Relaxed point defects in CdZn4Te4S (Imm2)

Each is one defect in a periodic cell, named by the atoms that it adds and removes. Nearby atoms may have rearranged, and its site needn't be the most stable one. Unless it was free, the lattice is the bulk crystal's, which may come from another functional.

One interstitial Li atom (Cd8LiS8Te32Zn32), relaxed in r2SCAN with the lattice free:
81
Lattice="-8.6251 0 -6.0979 -8.6251 0 6.0979 0 21.327 18.2938" pbc="T T T"
Zn -10.812 2.036 -2.761
Zn -6.429 2.036 -2.761
Zn -8.62 4.344 0.308
Te -12.916 2.15 1.809
Te -4.325 2.15 1.809
Te -8.62 6.496 1.829
Te -8.62 2.201 1.87
Zn -10.788 1.979 3.368
Zn -6.453 1.979 3.368
Zn -10.779 6.356 3.356
Zn -6.462 6.356 3.356
Te -15.087 4.197 4.882
Te -10.795 4.193 4.871
Te -6.446 4.193 4.871
Te -2.154 4.197 4.882
Te -10.776 8.518 4.877
Te -6.465 8.518 4.877
Zn -8.62 4.424 6.333
Zn -12.935 4.341 6.422
Zn -4.306 4.341 6.422
Zn -12.932 8.7 6.399
Zn -8.62 8.705 6.399
Zn -4.308 8.7 6.399
Zn -8.62 12.623 6.402
S -12.933 10.66 7.687
S -8.62 10.662 7.689
S -4.308 10.66 7.687
Te -8.62 2.208 7.873
Te -12.933 6.499 7.927
Te -8.62 6.503 7.932
Te -4.308 6.499 7.927
Te -8.62 14.824 7.927
Cd -15.089 10.66 9.123
Cd -10.778 10.661 9.123
Cd -6.463 10.661 9.123
Cd -2.152 10.66 9.123
Zn -10.782 6.355 9.458
Zn -6.459 6.355 9.458
Zn -10.779 14.965 9.454
Zn -6.462 14.965 9.454
Te -10.776 8.518 10.975
Te -6.465 8.518 10.975
Te -15.09 12.802 10.975
Te -10.776 12.802 10.975
Te -6.465 12.802 10.975
Te -2.151 12.802 10.975
Te -10.795 17.128 10.969
Te -6.446 17.128 10.969
Zn -8.62 16.896 12.431
Zn -8.62 8.697 12.5
Zn -12.932 12.621 12.497
Zn -8.62 12.616 12.497
Zn -4.308 12.621 12.497
Zn -12.935 16.979 12.52
Zn -4.306 16.979 12.52
S -8.62 10.658 13.787
Te -12.933 14.822 14.025
Te -8.62 14.817 14.03
Te -4.308 14.822 14.025
Te -8.62 19.113 13.971
Te -12.95 19.17 14.005
Te -4.291 19.17 14.005
Zn -10.812 19.284 15.532
Zn -6.429 19.284 15.532
Li -8.62 21.324 15.518
Zn -10.782 14.966 15.556
Zn -6.459 14.966 15.556
Zn -15.079 19.341 15.564
Zn -2.162 19.341 15.564
S -15.068 21.324 16.815
S -10.695 21.324 16.784
S -6.546 21.324 16.784
S -2.173 21.324 16.815
Te -10.779 17.124 17.078
Te -6.462 17.124 17.078
Cd -12.923 21.324 18.243
Cd -4.318 21.324 18.243
Cd -8.62 21.324 18.451
Zn -8.62 16.977 18.602
Te -8.62 19.119 20.164
Cd -8.62 21.324 24.302
